Relaxed structures: amorphous SiO2/HfO2 with an oxide layer of 50% Ag and 50% W

Each slab has the added oxide between SiO2 below and HfO2 above. Learned potentials melted, quenched and relaxed it. DFT then relaxed only its middle, for up to 12 steps.

A slab (Ag4Hf24O110Si24W4), relaxed in r2SCAN:
166
Lattice="10.5 0 0 0 10.5 0 0 0 30" pbc="T T F"
O 2.104 0.169 5.541
O 1.002 2.716 5.478
O 2.278 7.878 5.5
O 9.487 4.816 5.595
O 1.642 5.239 5.607
O 3.65 2.209 5.743
O 10.461 9.365 5.802
Si 0.465 4.179 6.02
Si 2.14 1.703 6.093
Si 1.547 9.244 6.082
O 7.857 9.764 6.149
O 6.905 5.936 6.243
O 4.192 6.049 6.185
Si 2.596 6.413 6.205
O 9.032 7.354 6.186
O 5.622 3.816 6.342
O 6.033 1.217 6.515
Si 8.516 5.862 6.456
Si 9.152 8.893 6.614
Si 4.952 2.414 6.691
Si 5.515 5.344 6.858
Si 6.982 0.121 7.217
O 0.287 3.91 7.61
O 2.01 1.713 7.729
O 1.738 9.137 7.685
O 2.138 6.531 7.76
O 8.753 5.523 8.02
O 6.092 9.52 8.047
O 8.085 0.843 8.2
O 4.447 2.524 8.241
O 9.304 9.105 8.249
O 5.449 5.414 8.494
O 3.814 0.083 8.609
Si 2.284 7.912 8.582
Si 9.769 4.477 8.71
Si 3.244 1.565 8.771
O 3.886 8.082 8.831
Si 4.805 9.402 9.018
Si 8.905 10.362 9.225
O 8.927 3.349 9.486
O 0.199 5.277 9.772
O 1.381 7.9 9.884
O 10.263 0.345 9.998
Si 5.497 5.39 10.15
O 2.874 1.75 10.29
O 7.858 10.215 10.474
O 6.898 4.635 10.553
O 5.044 9.351 10.63
O 4.186 4.601 10.738
Si 8.149 3.673 10.878
O 5.449 6.824 10.919
Si 0.338 5.263 11.368
O 7.728 2.253 11.503
Si 1.497 7.945 11.486
Si 0.121 0.243 11.595
Si 4.706 8.101 11.668
Si 7.83 0.646 11.831
O 9.412 4.43 11.763
O 1.732 4.588 11.83
O 3.074 7.779 11.814
Si 2.641 1.579 11.858
O 1.038 1.502 12.02
O 0.47 6.764 11.989
O 0.873 9.361 11.964
Si 3.33 4.37 12.108
O 9.305 0.41 12.513
O 3.367 2.81 12.538
O 3.204 0.258 12.648
O 6.756 0.176 12.872
O 5.202 8.461 13.151
O 6.709 4.452 13.289
O 4.015 5.071 13.394
Ag 9.062 4.435 13.884
W 2.905 0 14.49
W 5.474 4.399 14.511
Hf 6.234 9.655 14.489
O 4.766 2.768 14.847
O 2.148 8.99 14.826
O 1.876 1.257 15.104
O 4.508 0.038 15.346
Ag 9.126 1.442 15.318
O 7.217 8.236 15.421
O 6.996 0.701 15.581
O 5.384 5.81 15.669
O 6.845 3.653 15.809
O 9.193 5.297 15.761
O 1.443 5.538 15.78
Ag 1.666 3.325 15.907
O 10.285 7.613 16.222
Ag 3.057 7 16.287
Si 0.04 5.969 16.39
Hf 5.787 1.907 16.578
O 10.155 10.448 16.837
Hf 6.406 7.192 16.854
O 9.825 2.804 17.067
O 4.773 8.268 17.055
Hf 8.274 4.093 17.207
O 4.038 3.125 17.372
W 10.48 8.896 17.52
O 7.037 2.6 18.036
O 7.276 5.662 18
O 10.31 5.669 17.961
O 1.65 8.769 18.133
O 5.52 0.637 18.221
O 1.412 1.519 18.521
O 6.884 8.307 18.517
Hf 10.081 2.139 18.935
W 3.698 4.005 18.898
O 2.133 4.853 18.897
O 9.466 8.653 18.941
Hf 5.036 9.198 18.908
O 5.073 5.047 19.215
O 8.893 3.914 19.322
O 8.704 0.887 19.513
O 3.889 7.716 19.62
Hf 6.845 1.37 19.763
Hf 0.115 5.178 19.869
O 3.519 10.193 19.895
Hf 7.136 4.999 20.043
Hf 2.32 1.18 20.193
O 3.678 2.765 20.177
Hf 2.205 8.431 20.179
O 8.858 6.316 20.291
Hf 7.883 8.092 20.253
O 0.601 3.171 20.493
O 6.344 9.955 20.498
O 6.41 3.159 20.617
O 1.007 6.815 20.593
O 6.392 6.781 20.655
O 1.023 10.163 20.657
O 2.213 1.426 22.262
O 7.46 1.422 22.25
O 2.217 4.923 22.269
O 7.463 4.929 22.253
O 2.214 8.419 22.262
O 7.462 8.421 22.257
O 4.934 1.414 22.45
O 10.189 1.424 22.452
O 4.939 4.917 22.459
O 10.19 4.921 22.456
O 4.937 8.415 22.456
O 10.188 8.422 22.45
Hf 6.05 3.166 22.734
Hf 0.808 6.672 22.747
Hf 6.056 6.667 22.744
Hf 0.805 10.171 22.742
Hf 6.051 10.167 22.739
Hf 0.807 3.172 22.75
Hf 3.469 1.414 23.847
Hf 8.717 1.421 23.836
Hf 8.717 4.921 23.839
Hf 3.469 8.413 23.847
Hf 8.72 8.421 23.839
Hf 3.472 4.914 23.852
O 2.178 3.166 24.225
O 7.425 3.174 24.201
O 2.177 6.673 24.224
O 7.427 6.672 24.218
O 2.178 10.171 24.213
O 7.425 10.177 24.208
O 4.621 3.161 24.269
O 9.865 3.17 24.271
O 4.621 6.663 24.274
O 9.867 6.673 24.265
O 4.62 10.164 24.272
O 9.867 10.171 24.265

A slab (Ag4Hf24O110Si24W4), relaxed in r2SCAN:
166
Lattice="10.5 0 0 0 10.5 0 0 0 30" pbc="T T F"
O 3.56 4.599 5.352
O 1.228 3.155 5.555
O 6.222 5.467 5.607
O 5.62 2.829 5.679
O 1.014 5.761 5.705
O 0.452 0.403 5.95
Si 5.069 4.354 5.999
Si 2.032 4.522 6.004
O 8.871 6.285 6.02
O 6.392 0.08 6.063
O 6.923 8.059 6.128
O 0.21 8.219 6.21
Si 7.275 6.494 6.362
Si 0.953 1.858 6.516
Si 10.4 6.647 6.507
Si 6.131 1.59 6.631
Si 7.186 9.444 6.942
Si 10.399 9.663 6.883
O 2.431 1.623 7.126
O 8.786 9.761 7.053
O 7.603 1.926 7.19
O 10.278 2.245 7.57
O 4.848 4.446 7.606
O 2.263 4.556 7.616
O 5.017 1.381 7.784
O 8.531 4.134 7.946
O 7.056 6.276 7.953
Si 8.781 2.547 8.078
O 0.083 6.417 8.117
Si 3.51 1.493 8.318
O 0.661 9.747 8.328
O 6.623 9.384 8.478
Si 3.548 4.322 8.575
Si 7.683 5.137 8.884
O 3.064 0.186 9.127
O 3.448 2.837 9.222
O 8.612 2.079 9.603
Si 1.571 10.262 9.579
Si 10.288 6.224 9.704
O 6.564 4.413 9.792
O 3.601 5.35 9.799
O 8.739 5.758 9.903
Si 6.505 9.35 10.101
O 0.846 1.075 10.24
O 0.641 4.908 10.253
O 0.025 7.482 10.579
O 7.039 0.286 10.717
O 7.392 8.097 10.701
O 5.022 9.068 10.7
O 1.867 9.223 10.768
Si 7.984 1.584 10.998
Ag 9.53 9.295 11.064
Si 6.528 4.288 11.412
Si 3.776 5.287 11.406
O 7.256 2.849 11.738
Si 0.397 1.39 11.773
O 4.968 4.272 11.835
Si 0.886 4.534 11.799
O 4.001 6.814 11.817
O 9.274 1.037 11.874
O 0.552 2.962 12.116
O 7.123 5.657 12.067
Si 7.332 7.27 12.148
Si 4.608 8.281 12.085
O 2.472 4.691 12.169
Si 1.857 9.335 12.386
O 1.245 0.346 12.716
O 0.08 5.553 12.764
O 3.424 9.13 12.831
O 8.75 7.546 12.875
O 6.032 7.991 12.862
O 0.889 8.225 13.061
Si 10.26 7.057 13.338
Ag 2.416 4.214 14.641
O 10.229 6.907 14.932
O 3.229 6.216 15.461
Ag 0.678 8.961 16.073
O 0.791 4.049 16.321
O 8.463 4.571 16.296
Hf 10.118 5.557 16.415
O 9.48 10.274 16.408
O 3.17 3.093 16.534
O 5.807 3.34 16.491
O 2.756 8.652 16.705
O 4.713 0.733 16.843
W 3.092 6.764 17.108
O 1.048 1.26 17.172
W 4.571 2.436 17.447
O 8.283 1.88 17.46
O 1.256 6.563 17.47
O 7.92 8.163 17.52
Ag 7.141 10.361 17.593
W 9.865 0.907 17.735
Hf 7.435 3.742 17.755
O 4.75 7.705 17.774
Hf 4.064 9.622 17.937
Hf 1.564 3.167 17.997
O 3.911 5.367 17.998
O 6.755 5.754 18.311
O 9.486 5.918 18.336
W 8.008 7.038 18.811
O 3.201 2.184 18.902
O 10.306 2.601 18.884
O 5.765 2.66 18.896
O 5.634 9.885 19.174
O 9.849 10.402 19.221
O 1.635 4.585 19.311
O 2.804 10.073 19.35
O 2.814 7.217 19.45
Hf 4.899 6.415 19.592
O 7.949 3.829 19.688
Hf 0.693 6.234 19.733
O 9.411 7.755 19.951
O 6.76 7.558 20.111
O 5.386 4.915 20.674
Hf 2.811 1.187 20.809
Hf 9.739 3.214 20.82
Hf 6.258 3.185 20.888
O 10.077 5.107 20.864
Hf 2.729 8.646 20.961
Hf 6.02 9.355 21.072
Hf 9.872 9.381 21.074
O 4.574 7.602 21.318
O 7.957 9.826 21.26
O 1.275 10.107 21.301
O 4.549 2.15 21.395
O 1.054 2.188 21.351
O 1.039 7.475 21.393
O 4.163 10.142 21.448
O 8.032 2.217 21.505
O 2.763 3.375 23.076
O 6.265 3.378 23.073
O 9.757 3.381 23.077
O 2.779 8.624 23.069
O 6.272 8.627 23.069
O 9.764 8.629 23.076
O 2.768 0.849 23.265
O 6.271 0.852 23.264
O 9.77 0.851 23.268
O 2.771 6.097 23.269
O 6.271 6.099 23.271
O 9.771 6.102 23.279
Hf 1.018 1.965 23.558
Hf 4.519 1.966 23.554
Hf 8.019 1.97 23.556
Hf 1.023 7.212 23.559
Hf 4.523 7.215 23.555
Hf 8.019 7.218 23.561
Hf 2.769 4.628 24.661
Hf 6.268 4.629 24.661
Hf 9.767 4.63 24.666
Hf 2.773 9.877 24.654
Hf 6.272 9.88 24.654
Hf 9.77 9.881 24.659
O 1.013 3.333 25.032
O 4.518 3.335 25.029
O 8.012 3.336 25.034
O 1.028 8.583 25.026
O 4.526 8.585 25.027
O 8.017 8.588 25.033
O 1.021 0.524 25.085
O 4.52 0.528 25.079
O 8.022 0.53 25.082
O 1.023 5.775 25.091
O 4.517 5.778 25.087
O 8.018 5.779 25.091

A slab (Ag4Hf24O110Si24W4), relaxed in r2SCAN:
166
Lattice="10.5 0 0 0 10.5 0 0 0 30" pbc="T T F"
O 8.038 7.598 5.478
O 9.515 9.741 5.5
O 1.297 8.131 5.563
O 1.598 0.231 5.728
O 1.614 5.299 5.681
O 8.597 4.931 5.863
O 2.584 2.646 5.977
O 6.602 9.758 5.957
Si 8.099 9.102 6.108
Si 0.568 9.525 6.061
O 4.185 0.449 6.439
Si 8.619 6.443 6.442
Si 1.216 6.733 6.404
O 0.085 3.268 6.475
Si 1.607 3.85 6.485
Si 2.69 1.112 6.56
O 10.165 6.702 6.843
Si 9.147 3.828 6.939
O 7.977 2.748 7.105
Si 5.559 10.349 7.096
O 2.138 6.81 7.739
O 8.351 9.051 7.719
O 0.426 9.484 7.687
O 6.371 1.012 7.844
O 7.773 6.522 7.815
O 2.039 4.202 8.004
O 2.243 1.185 8.13
O 9.152 0.88 8.305
Si 7.746 1.691 8.3
O 5.19 9.317 8.328
O 9.245 4.48 8.447
Si 9.56 9.828 8.475
O 4.303 2.981 8.705
Si 2.451 5.575 8.752
Si 8.066 5.465 8.995
O 4.051 5.562 8.997
O 6.657 4.666 9.074
Si 3.277 1.833 9.262
Si 5.059 4.324 9.381
O 4.162 0.626 9.802
O 7.538 2.215 9.814
Si 5.16 9.874 9.857
O 9.576 9.421 10.024
O 1.797 5.699 10.218
O 8.505 6.064 10.404
O 2.356 2.153 10.619
O 6.497 10.447 10.563
O 4.597 8.7 10.811
O 4.853 3.891 10.923
Si 7.23 1.298 11.125
Ag 0.443 3.665 11.059
O 0.562 0.443 11.447
Si 9.685 10.101 11.494
O 2.252 7.869 11.678
O 8.564 0.724 11.802
Si 1.979 1.06 11.793
Si 1.957 6.253 11.788
Si 8.359 5.43 11.929
Si 3.495 8.823 11.977
O 6.804 4.983 12.082
O 3.016 10.364 12.055
O 6.416 2.216 12.18
Si 5.828 3.744 12.204
O 9.169 4.084 12.156
O 3.326 5.671 12.504
O 0.687 5.865 12.586
O 9.652 8.977 12.612
O 8.388 6.695 12.937
O 1.95 1.754 13.283
O 4.173 8.553 13.442
O 5.005 3.964 13.582
Si 8.98 7.98 13.704
Si 3.854 5.061 13.903
Ag 10.488 4.475 14.15
O 7.829 8.67 14.614
O 10.13 7.392 14.684
O 2.784 4.327 14.824
O 4.426 6.391 14.787
O 0.305 10.421 14.776
W 1.782 0.758 14.871
W 3.897 8.114 15.241
O 3.096 10.038 15.23
O 8.769 3.514 15.375
Ag 7.484 0.009 15.689
Ag 7.332 6.939 15.88
O 2.353 7.619 15.9
O 1.558 1.983 16.107
Hf 0.363 6.918 16.375
O 6.657 4.955 16.613
O 5.044 8.523 16.568
O 6.841 1.908 16.693
W 7.707 3.515 16.733
Hf 2.645 3.766 16.744
O 0.916 5.012 16.672
O 10.369 8.762 17.181
O 4.01 2.317 17.279
O 3.876 5.139 17.459
O 9.369 6.254 17.556
O 8.871 3.57 18.2
Hf 5.29 1.621 18.539
O 1.51 3.57 18.546
O 6.772 10.486 18.491
Hf 10.48 5.006 18.645
O 1.182 7.003 18.626
O 6.689 6.96 18.559
O 1.637 10.194 18.574
Hf 5.616 8.765 18.694
O 6.214 3.517 18.777
Hf 5.254 5.417 18.788
W 0.232 9.029 18.89
O 4.316 10.221 19.133
O 9.576 10.356 19.118
O 4.213 7.416 19.299
O 3.825 1.992 19.979
O 9.521 8.02 19.991
Hf 2.502 6.811 20.144
Hf 2.651 0.236 20.191
Hf 7.891 0.249 20.211
Hf 2.492 3.441 20.24
Hf 7.793 3.478 20.17
O 3.753 5.062 20.158
O 9.029 5.159 20.169
Hf 7.922 6.872 20.195
O 8.919 1.918 20.408
O 6.696 8.745 20.546
O 6.431 1.672 20.591
O 1.199 5.206 20.605
O 1.571 8.749 20.59
O 1.381 1.715 20.71
O 6.503 5.301 20.661
O 2.446 3.482 22.296
O 7.698 3.481 22.3
O 2.448 6.981 22.293
O 7.7 6.98 22.298
O 2.448 10.482 22.294
O 7.699 10.481 22.298
O 5.168 3.479 22.49
O 10.418 3.482 22.491
O 5.172 6.98 22.489
O 10.419 6.982 22.49
O 5.17 10.482 22.491
O 10.42 10.481 22.486
Hf 1.034 1.733 22.777
Hf 6.286 1.732 22.783
Hf 1.034 5.233 22.777
Hf 6.285 5.229 22.781
Hf 1.035 8.731 22.775
Hf 6.286 8.731 22.78
Hf 3.697 3.479 23.881
Hf 8.948 3.481 23.884
Hf 3.699 6.98 23.877
Hf 8.949 6.981 23.883
Hf 3.698 10.48 23.88
Hf 8.951 10.48 23.881
O 2.404 8.734 24.25
O 2.403 1.733 24.252
O 4.845 1.73 24.307
O 7.655 1.733 24.258
O 10.096 1.729 24.304
O 2.402 5.236 24.251
O 4.843 5.229 24.303
O 7.653 5.232 24.256
O 10.095 5.232 24.305
O 4.845 8.729 24.303
O 7.654 8.734 24.255
O 10.097 8.731 24.303

A slab (Ag4Hf24O110Si24W4), relaxed in r2SCAN:
166
Lattice="10.5 0 0 0 10.5 0 0 0 30" pbc="T T F"
O 6.117 7.909 5.518
O 3.55 8.438 5.456
O 8.722 7.001 5.689
O 0.806 8.001 5.651
O 2.307 5.9 5.897
O 5.354 0.035 6.115
Si 2.321 7.546 6.078
Si 4.986 8.916 6.143
O 6.654 5.325 6.159
Si 7.18 6.887 6.248
O 6.625 2.439 6.52
Si 10.06 7.42 6.555
Si 6.469 0.862 7.04
O 7.717 10.283 6.984
O 0.992 3.598 7.091
Si 6.401 3.985 7.101
Si 1.484 5.181 7.146
O 0.138 6.085 7.316
O 9.618 8.591 7.607
O 4.889 4.062 7.671
O 7.299 7.582 7.734
O 2.421 7.739 7.693
O 4.834 8.659 7.749
Si 8.091 9.01 7.971
O 7.447 4.266 8.3
Si 1.266 2.675 8.426
O 2.571 5.163 8.372
O 0.709 1.144 8.539
Si 3.432 8.661 8.543
O 2.777 10.134 8.536
O 2.889 2.609 8.617
O 6.251 1.048 8.665
Si 3.678 4.028 8.737
Si 1.454 10.496 9.424
O 7.701 9.439 9.457
Si 8.238 4.628 9.626
O 9.277 5.71 9.78
Si 6.927 0.279 9.949
O 0.702 3.237 9.858
O 0.622 9.176 9.932
O 3.604 8.289 10.07
O 4.228 4.529 10.233
O 1.733 0.864 10.787
O 8.095 1.014 10.784
O 7.61 3.74 10.805
O 5.689 0.037 10.924
Si 0.975 2.268 11.16
Si 0.312 8.691 11.506
Si 4.451 5.274 11.687
Si 3.364 8.245 11.665
O 10.085 2.055 11.918
O 4.039 6.815 11.938
O 10.005 7.373 12.01
Si 9.088 0.798 12.055
O 6.026 5.249 12.124
O 1.817 8.428 12.07
O 9.941 9.933 12.073
O 2.004 2.924 12.173
Si 7.349 4.298 12.322
Si 5.655 9.966 12.449
O 4.123 9.39 12.523
O 0.875 5.25 12.708
O 8.603 5.216 12.713
O 6.763 8.902 12.73
O 3.605 4.603 12.87
Si 9.976 6.065 12.998
Si 2.062 4.229 13.13
O 6.936 3.134 13.341
O 8.28 0.908 13.442
O 5.676 0.79 13.463
Ag 3.284 1.141 13.553
Ag 6.291 6.962 13.907
Si 6.978 1.667 14.07
O 1.149 1.373 14.545
Ag 8.098 8.992 14.464
O 9.868 6.387 14.572
O 1.983 3.79 14.662
O 9.66 3.355 14.931
O 2.458 9.52 14.924
O 10.153 9.537 15.012
O 6.969 1.673 15.65
W 0.62 2.886 15.673
O 4.311 5.008 15.691
O 5.192 7.743 15.697
W 1.015 10.321 15.726
Ag 4.272 2.639 16.112
O 8.207 7.769 16.307
O 8.11 4.909 16.422
W 9.229 6.387 16.416
Hf 3.837 9.553 16.527
O 2.869 0.848 16.664
W 4.554 6.384 16.71
O 0.352 1.434 16.864
O 3.061 7.644 16.853
O 0.983 4.079 17.011
O 5.551 10.262 16.967
O 0.336 6.867 17.133
O 1.166 9.552 17.406
Hf 6.901 1.059 17.652
O 5.888 5.979 17.862
O 5.921 2.921 18.052
O 8.218 10.193 18.158
O 8.444 2.629 18.294
O 3.429 5.893 18.338
O 3.305 2.671 18.416
Hf 7.407 4.393 18.415
O 8.687 6.084 18.366
O 3.286 9.601 18.536
Hf 1.81 7.67 18.588
Hf 1.97 0.952 18.664
Hf 2.057 4.299 18.774
O 0.955 2.826 19.437
O 1.034 5.852 19.484
O 0.17 8.223 19.547
O 0.212 0.531 19.588
O 5.687 0.824 19.56
Hf 4.749 2.708 19.834
O 5.592 7.951 19.835
Hf 9.2 9.67 19.765
Hf 9.573 2.386 19.933
O 5.899 4.497 20.01
Hf 4.7 6.192 20.003
Hf 9.671 6.418 20.016
Hf 4.639 9.655 20.016
O 8.683 4.365 20.277
O 3.158 0.897 20.382
O 3.311 4.357 20.436
O 3.054 7.726 20.352
O 8.339 0.905 20.52
O 8.362 7.902 20.49
O 4.355 2.635 22.072
O 9.604 2.632 22.07
O 4.356 6.124 22.07
O 9.604 6.129 22.069
O 4.358 9.624 22.066
O 9.61 9.626 22.069
O 1.825 2.627 22.261
O 7.075 2.629 22.264
O 1.826 6.126 22.261
O 7.076 6.127 22.266
O 1.83 9.627 22.268
O 7.081 9.626 22.258
Hf 8.193 0.879 22.546
Hf 2.945 7.876 22.548
Hf 2.942 0.879 22.55
Hf 2.945 4.378 22.552
Hf 8.194 4.378 22.552
Hf 8.196 7.876 22.552
Hf 5.61 9.625 23.65
Hf 0.356 2.627 23.655
Hf 5.607 2.627 23.657
Hf 0.358 6.127 23.655
Hf 5.607 6.125 23.658
Hf 0.357 9.626 23.657
O 4.31 0.88 24.021
O 9.558 0.881 24.023
O 4.311 4.384 24.031
O 9.562 4.384 24.028
O 4.314 7.878 24.02
O 9.564 7.879 24.027
O 1.501 0.879 24.079
O 6.752 0.874 24.071
O 1.505 4.375 24.078
O 6.755 4.374 24.082
O 1.507 7.875 24.078
O 6.757 7.879 24.078

A slab (Ag4Hf24O110Si24W4), relaxed in r2SCAN:
166
Lattice="10.5 0 0 0 10.5 0 0 0 30" pbc="T T F"
O 10.174 3.996 5.395
O 0.719 6.55 5.463
O 10.313 9.225 5.556
O 7.575 3.194 5.697
O 9.475 1.37 5.786
O 2.319 4.42 5.773
O 6.128 1.006 5.873
O 4.923 3.544 6.048
Si 0.816 5 6.027
Si 9.132 2.937 6.103
Si 0.765 8.012 6.166
O 2.261 8.677 6.226
O 4.152 6.164 6.316
Si 10.264 0.127 6.44
Si 6.217 2.586 6.374
O 5.412 8.695 6.449
Si 3.755 4.588 6.546
O 3.888 0.28 6.626
O 1.303 0.606 6.656
Si 5.433 10.312 6.767
Si 2.505 10.096 7.029
Si 4.936 7.294 7.192
O 0.504 5.069 7.625
O 6.242 6.45 7.639
O 9.269 3.171 7.707
O 0.287 7.834 7.711
O 9.679 10.195 7.903
O 6.409 2.52 7.999
O 3.454 4.271 8.11
O 8.171 8.088 8.06
O 6.099 10.469 8.25
Si 9.75 4.507 8.492
O 4.032 7.667 8.496
Si 9.619 8.668 8.46
O 8.523 5.543 8.619
Si 7.463 6.754 8.632
O 2.544 9.824 8.621
Si 6.594 1.3 9.06
Si 3.345 8.743 9.499
O 8.104 1.044 9.657
Si 3.017 4.268 9.699
O 2.067 2.934 10.047
O 10.111 4.021 9.958
O 9.876 8.444 9.999
O 2.019 5.492 10.133
O 6.862 7.094 10.09
O 5.688 1.624 10.348
O 4.474 9.456 10.426
O 2.282 8.147 10.545
O 4.299 4.422 10.711
Si 0.619 3.096 10.818
Si 8.85 0.913 11.117
O 10.28 1.739 11.135
O 10.306 6.497 11.495
Si 1.219 5.686 11.55
Si 9.71 8.283 11.595
Si 6.807 7.093 11.695
O 9.007 9.912 11.707
Si 6.09 1.641 11.92
Si 4.718 9.393 12.021
O 7.712 1.565 12.119
O 0.919 4.134 12.084
O 6.308 5.604 12.126
Si 5.019 4.535 12.197
O 8.28 7.583 12.245
Si 2.066 8.167 12.157
O 5.78 8.2 12.307
O 5.369 0.294 12.546
O 5.62 3.044 12.514
O 0.568 8.718 12.477
O 2.126 6.589 12.576
O 3.299 9.05 12.772
Ag 9.261 5.514 13.256
O 4.097 4.894 13.447
Ag 7.825 9.954 13.755
O 10.205 1.071 13.946
O 6.546 1.536 14.712
Ag 4.688 3.878 15.133
O 8.628 4.748 15.145
O 8.918 8.403 15.148
O 2.094 1.135 15.401
W 0.229 1.014 15.563
O 0.784 7.043 15.695
Ag 1.963 5.183 15.908
O 8.689 0.779 16.156
W 6.983 1.282 16.353
O 0.036 2.601 16.363
W 10.014 8.012 16.421
O 0.377 9.816 16.469
O 6.511 5.823 16.617
O 6.172 10.188 16.734
O 5.155 2.513 16.776
W 8.11 4.97 16.774
Hf 3.217 1.88 16.869
O 7.491 3.18 17.073
O 9.064 6.546 17.157
O 2.251 3.52 17.354
O 1.79 1.121 18.23
O 9.577 4.328 18.175
O 9.505 8.738 18.228
O 4.232 0.83 18.385
O 4.534 4.693 18.43
O 4.428 8.188 18.397
O 1.665 8.341 18.427
Hf 0.52 2.866 18.471
Hf 5.572 6.5 18.482
O 9.801 1.215 18.6
O 6.824 1.25 18.562
Hf 5.985 3.187 18.784
Hf 5.799 9.834 18.81
Hf 0.632 9.965 18.768
O 7.085 5.068 18.944
O 6.927 7.917 18.897
O 2.088 3.008 19.946
Hf 2.998 8.112 19.883
Hf 3.16 1.146 20.044
Hf 8.407 1.204 20.019
Hf 8.74 4.61 20.033
Hf 3.265 4.685 20.035
O 2.171 6.267 20.004
Hf 8.586 8.295 19.973
O 7.429 2.983 20.241
O 7.346 9.974 20.195
O 2.035 9.997 20.303
O 4.681 2.872 20.385
O 9.986 3.012 20.43
O 4.758 6.393 20.406
O 9.441 6.475 20.418
O 9.878 9.899 20.471
O 4.608 9.97 20.467
O 3.482 1.199 22.109
O 8.733 1.201 22.114
O 3.473 4.685 22.112
O 8.723 4.685 22.114
O 3.48 8.189 22.111
O 8.732 8.189 22.112
O 0.756 1.191 22.304
O 6.007 1.194 22.306
O 0.75 4.687 22.308
O 5.999 4.693 22.313
O 0.757 8.185 22.3
O 6.002 8.19 22.307
Hf 4.886 2.942 22.599
Hf 10.133 2.938 22.599
Hf 4.886 6.44 22.599
Hf 10.138 6.436 22.596
Hf 4.892 9.943 22.595
Hf 10.143 9.938 22.594
Hf 2.224 1.19 23.692
Hf 7.475 1.193 23.696
Hf 2.219 4.685 23.696
Hf 7.47 4.69 23.699
Hf 2.223 8.186 23.692
Hf 7.473 8.19 23.694
O 1.069 2.937 24.125
O 3.51 2.939 24.07
O 6.319 2.941 24.128
O 8.76 2.941 24.075
O 1.071 6.439 24.124
O 3.511 6.438 24.067
O 6.321 6.445 24.129
O 8.763 6.438 24.065
O 1.075 9.936 24.119
O 3.514 9.942 24.06
O 6.326 9.942 24.122
O 8.766 9.943 24.061
